Relaxed surfaces of BaLa2In2O7 (P42/mnm)

Miller indices refer to the conventional cell with roughly a = 5.9 Å, c = 20.8 Å. A slab's termination, or an adsorbate's site, needn't be the most stable one. Unless it was free, the lattice is the bulk crystal's, which may come from another functional.

A (111) slab (12 Ba, 24 In, 24 La and 84 O atoms), relaxed in r2SCAN:
144
Lattice="8.404 0 0 4.202 21.2141 0 0 0 28.2872" pbc="T T F"
Ba 4.225 20.753 8.21
Ba 2.335 10.122 8.281
O 4.043 12.575 8.314
O 1.926 2.171 8.437
O 6.475 2.192 8.457
O 8.378 13.049 8.539
La 8.418 3.324 8.94
La 6.124 13.845 8.863
O 4.214 18.245 8.947
La 10.563 13.919 9.023
La 4.229 3.285 9.065
O 4.424 5.464 9.21
O 2.146 7.676 9.339
O 8.599 9.81 9.496
In 8.426 7.717 9.647
O 6.396 15.961 9.629
O 10.373 16.08 9.633
In 6.248 18.2 9.608
In 10.551 18.232 9.619
O 8.43 5.499 9.721
In 4.248 7.526 9.665
O 8.385 18.267 9.748
O 6.343 7.627 9.894
O 5.963 20.336 9.935
O 10.849 20.341 9.894
O 4.082 9.682 10.107
In 8.358 11.756 10.281
In 2.116 1.178 10.367
In 6.297 1.172 10.375
In 4.23 11.801 10.423
O 4.204 1.185 10.456
O 10.491 11.913 10.467
O 6.303 12.174 10.516
O 8.407 1.62 10.615
O 4.095 14.073 10.595
O 5.86 3.407 11.021
O 2.566 3.459 10.962
La 8.379 16.223 11.158
La 6.405 5.607 11.304
La 1.955 5.627 11.383
O 8.55 13.924 11.351
La 4.199 16.147 11.517
O 4.068 6.865 11.663
O 6.099 17.836 11.666
O 10.726 17.898 11.685
O 8.581 7.542 11.754
Ba 6.312 9.331 12.018
Ba 8.408 19.97 11.959
Ba 2.118 9.37 12.108
Ba 4.214 19.925 12.145
O 8.31 11.187 12.372
O 2.167 1.02 12.511
O 6.221 0.963 12.509
O 4.274 11.896 12.559
La 4.193 2.518 12.711
O 8.473 4.76 12.781
La 6.519 13.115 12.85
La 10.363 13.121 12.814
La 8.395 2.439 13.033
O 5.813 15.284 13.297
O 11.048 15.295 13.299
O 8.41 16.881 13.499
O 6.293 6.547 13.611
In 6.362 17.527 13.746
In 10.456 17.52 13.748
O 4.148 4.57 13.849
O 2.103 6.671 13.843
In 4.206 6.923 13.771
In 8.388 6.861 13.782
O 4.296 9.032 13.783
O 4.209 17.655 13.901
O 6.75 19.561 14.102
O 10.058 19.538 14.185
O 8.397 0.23 14.387
O 10.503 11.214 14.445
O 8.458 13.315 14.438
In 2.15 0.365 14.539
In 6.244 0.358 14.542
O 8.31 8.853 14.504
In 4.217 11.023 14.505
In 8.4 10.962 14.516
O 6.313 11.338 14.676
O 4.196 1.004 14.788
O 1.558 2.59 14.988
O 6.793 2.601 14.991
La 4.211 15.446 15.254
La 6.087 4.77 15.437
La 2.243 4.764 15.474
O 4.133 13.125 15.507
La 8.413 15.366 15.576
O 8.332 5.989 15.728
O 6.384 16.922 15.778
O 10.439 16.865 15.776
O 4.296 6.698 15.916
Ba 4.19 19.174 16.142
Ba 2.084 8.515 16.179
Ba 6.294 8.554 16.269
Ba 8.4 19.129 16.328
O 4.025 10.343 16.534
O 6.507 0.049 16.621
O 8.538 11.02 16.624
O 6.082 21.201 16.602
La 8.407 1.738 16.77
O 4.056 3.96 16.936
La 10.651 12.258 16.904
La 6.201 12.278 16.983
La 4.227 1.662 17.13
O 10.04 14.426 17.325
O 6.746 14.478 17.266
O 8.511 3.812 17.692
O 4.199 16.265 17.672
O 6.303 5.711 17.771
O 2.115 5.972 17.82
O 8.402 16.7 17.831
In 8.376 6.083 17.864
In 6.309 16.713 17.913
In 10.49 16.707 17.92
In 4.248 6.129 18.006
O 8.524 8.203 18.18
O 6.263 10.258 18.393
O 5.959 18.758 18.393
O 10.845 18.763 18.353
O 8.423 20.832 18.54
In 4.18 10.168 18.64
In 8.358 10.359 18.622
O 4.176 12.386 18.566
O 2.233 1.804 18.654
O 6.209 1.924 18.658
In 6.257 20.866 18.668
In 10.56 20.899 18.68
O 4.007 8.075 18.791
O 2.056 10.208 18.948
O 8.182 12.42 19.077
La 8.377 14.6 19.222
La 2.043 3.966 19.264
La 4.188 14.56 19.347
O 4.19 20.854 19.34
La 6.482 4.04 19.424
O 4.228 4.836 19.748
O 6.131 15.692 19.83
O 10.68 15.714 19.85
O 8.563 5.31 19.973
Ba 1.867 7.763 20.006
Ba 4.179 18.346 20.077

A (112) slab (12 Ba, 24 In, 24 La and 84 O atoms), relaxed in r2SCAN with the first 54 atoms held:
144
Lattice="8.404 0 0 0 22.4278 0 0 0 27.4875" pbc="T T F"
O 4.202 1.855 11.613
Ba 2.168 6.49 11.796
Ba 6.236 6.49 11.796
O 1.706 17.704 11.796
O 6.698 17.704 11.796
O 4.202 11.125 11.979
La 4.202 13.436 12.116
O 4.202 8.251 12.508
La 0 13.282 12.495
O 4.202 19.465 12.508
O 0 1.455 12.603
In 2.037 19.653 12.584
In 6.367 19.653 12.584
O 0 9.038 12.825
O 0 20.252 12.825
O 2.101 3.522 12.862
O 6.303 3.522 12.862
In 0 3.778 12.897
O 2.101 14.736 12.862
O 6.303 14.736 12.862
In 4.202 3.73 13.015
La 2.305 10.048 13.234
La 6.099 10.048 13.234
O 0 5.851 13.378
O 2.635 21.752 13.432
O 5.769 21.752 13.432
Ba 4.202 16.942 13.682
Ba 0 16.892 13.806
O 4.202 5.555 14.11
O 1.567 12.082 14.056
O 6.837 12.082 14.056
La 1.897 1.358 14.254
La 6.507 1.358 14.254
In 0 7.676 14.472
In 4.202 7.628 14.591
O 2.101 7.884 14.625
O 6.303 7.884 14.625
O 2.101 19.098 14.625
O 6.303 19.098 14.625
O 4.202 2.368 14.662
O 4.202 13.582 14.662
O 4.202 9.951 14.885
In 2.165 14.181 14.904
In 6.239 14.181 14.904
O 0 3.155 14.98
O 0 14.369 14.98
La 4.202 20.551 14.992
La 0 20.398 15.371
O 0 0.281 15.508
Ba 2.034 4.916 15.692
Ba 6.37 4.916 15.692
O 2.496 16.13 15.692
O 5.908 16.13 15.692
O 0 9.551 15.875
Ba 6.542 7.991 8.22
O 0.01 12.863 8.246
O 2.153 19.323 8.227
La 8.385 14.981 8.493
O 8.251 21.141 8.615
O 8.251 9.963 8.692
In 2.091 21.293 8.676
O 6.479 5.359 8.759
La 4.18 14.874 8.849
O 6.271 16.154 8.822
In 6.284 21.553 8.831
O 4.262 3.301 8.879
O 4.283 10.745 8.889
O 2.105 16.054 8.866
O 4.278 21.36 8.878
O 2.061 5.103 9.114
In 4.204 5.361 9.089
In 0.062 5.338 9.268
La 1.812 11.45 9.262
O 4.434 7.392 9.443
La 6.548 11.55 9.372
O 1.848 0.681 9.733
Ba 0.116 18.68 9.667
Ba 4.03 18.675 9.784
O 6.503 0.731 10.132
O 2.689 13.532 10.121
O 8.28 7.175 10.199
O 5.756 13.666 10.159
La 2.385 2.835 10.267
La 6.046 2.913 10.346
In 4.177 9.29 10.495
O 6.328 20.372 10.603
O 8.375 3.834 10.705
In 0.025 9.215 10.71
O 6.289 9.419 10.733
O 2.088 20.6 10.746
O 2.109 9.514 10.775
O 8.395 15.176 10.812
O 0.006 11.535 11.027
In 2.017 15.797 11.015
In 6.359 15.836 10.998
O 4.177 15.922 10.979
O 4.256 4.841 11.168
La 0.049 22.13 11.165
La 4.216 21.996 11.426
La 8.39 11.838 16.061
O 8.35 6.565 16.319
La 4.153 11.704 16.323
O 0.025 17.912 16.508
In 2.185 18.037 16.473
In 6.247 17.998 16.49
O 4.196 22.298 16.46
O 2.093 1.892 16.713
O 2.114 13.234 16.742
O 4.211 18.658 16.675
O 6.317 1.987 16.755
In 4.177 2.191 16.777
O 4.231 7.572 16.782
O 6.278 13.462 16.885
In 0.025 2.116 16.993
La 6.56 8.493 17.142
La 1.817 8.571 17.22
O 4.326 4.231 17.289
O 6.85 20.168 17.328
O 6.103 10.675 17.356
O 1.513 20.302 17.367
Ba 0.172 15.159 17.703
O 2.354 10.726 17.755
Ba 4.086 15.154 17.821
O 8.172 4.014 18.045
La 6.058 22.284 18.116
In 4.14 6.068 18.219
La 2.39 22.383 18.225
In 8.402 6.045 18.399
O 2.141 6.303 18.374
O 8.323 0.661 18.599
O 8.344 8.105 18.609
O 8.328 12.474 18.609
O 2.097 17.779 18.622
La 0.022 18.96 18.639
O 6.127 6.047 18.728
In 6.322 12.281 18.657
O 6.335 17.68 18.666
O 4.355 1.443 18.796
In 2.111 12.541 18.811
O 4.355 12.693 18.872
La 4.221 18.853 18.995
O 4.192 20.971 19.242
Ba 6.064 3.415 19.267
O 2.049 14.511 19.26
